Relaxed surfaces of NiPdAl2 (P4/mmm)

Miller indices refer to the conventional cell with roughly a = 3.0 Å, c = 6.0 Å. A slab's termination, or an adsorbate's site, needn't be the most stable one. Unless it was free, the lattice is the bulk crystal's, which may come from another functional.

A (102) slab (8 Al, 4 Ni and 4 Pd atoms), relaxed in RPBE:
16
Lattice="2.9876 0 0 0 8.549 0 0 0 20.854" pbc="T T F"
Al 1.494 8.527 7.103
Pd 0 2.219 7.259
Al 1.494 4.429 7.274
Ni 0 6.476 7.362
Al 1.494 6.425 9.29
Pd 0 0.102 9.393
Al 1.494 2.336 9.36
Ni 0 4.384 9.458
Ni 0 2.274 11.396
Al 1.494 4.321 11.494
Pd 0 6.556 11.461
Al 1.494 0.232 11.564
Ni 0 0.181 13.492
Al 1.494 2.228 13.58
Pd 0 4.438 13.595
Al 1.494 6.68 13.751

A (102) slab with CO added as an adsorbate (16 Al, 1 C, 8 Ni, 1 O and 8 Pd atoms), relaxed in RPBE with the first 16 atoms held:
34
Lattice="5.9753 0 0 0 8.549 0 0 0 20.854" pbc="T T F"
Al 1.494 8.527 5.853
Al 4.481 8.527 5.853
Pd 0 2.219 6.009
Pd 2.988 2.219 6.009
Al 1.494 4.429 6.024
Al 4.481 4.429 6.024
Ni 0 6.476 6.112
Ni 2.988 6.476 6.112
Al 1.494 6.425 8.04
Al 4.481 6.425 8.04
Pd 0 0.102 8.143
Pd 2.988 0.102 8.143
Al 1.494 2.336 8.11
Al 4.481 2.336 8.11
Ni 0 4.384 8.208
Ni 2.988 4.384 8.208
Ni 2.988 2.228 10.133
Ni 0 2.239 10.16
Al 1.493 4.293 10.233
Al 4.482 4.293 10.234
Pd 2.988 6.527 10.179
Al 1.466 0.195 10.337
Al 4.509 0.194 10.336
Pd 0 6.562 10.284
Ni 2.987 0.116 12.204
Al 1.515 2.182 12.306
Al 4.461 2.181 12.306
Pd 0 4.355 12.346
Pd 2.988 4.353 12.353
Ni 0 0.052 12.529
Al 1.548 6.556 12.476
Al 4.429 6.557 12.476
C 0.006 0.07 14.312
O 0.012 0.104 15.471

A (102) slab with CO added as an adsorbate (16 Al, 1 C, 8 Ni, 1 O and 8 Pd atoms), relaxed in RPBE with the first 16 atoms held:
34
Lattice="5.9753 0 0 0 8.549 0 0 0 20.854" pbc="T T F"
Al 1.494 8.527 5.853
Al 4.481 8.527 5.853
Pd 0 2.219 6.009
Pd 2.988 2.219 6.009
Al 1.494 4.429 6.024
Al 4.481 4.429 6.024
Ni 0 6.476 6.112
Ni 2.988 6.476 6.112
Al 1.494 6.425 8.04
Al 4.481 6.425 8.04
Pd 0 0.102 8.143
Pd 2.988 0.102 8.143
Al 1.494 2.336 8.11
Al 4.481 2.336 8.11
Ni 0 4.384 8.208
Ni 2.988 4.384 8.208
Ni 3.009 2.213 10.165
Ni 5.954 2.213 10.165
Al 1.494 4.289 10.217
Al 4.481 4.288 10.228
Pd 2.99 6.549 10.237
Pd 5.973 6.549 10.237
Al 1.494 0.195 10.277
Al 4.481 0.174 10.384
Al 1.494 2.272 12.248
Pd 3.018 4.342 12.343
Pd 5.945 4.342 12.343
Ni 0.187 0.078 12.403
Ni 2.8 0.078 12.403
Al 4.481 2.117 12.358
Al 1.494 6.421 12.448
Al 4.481 6.617 12.518
C 1.494 0.093 13.83
O 1.494 0.142 15.014
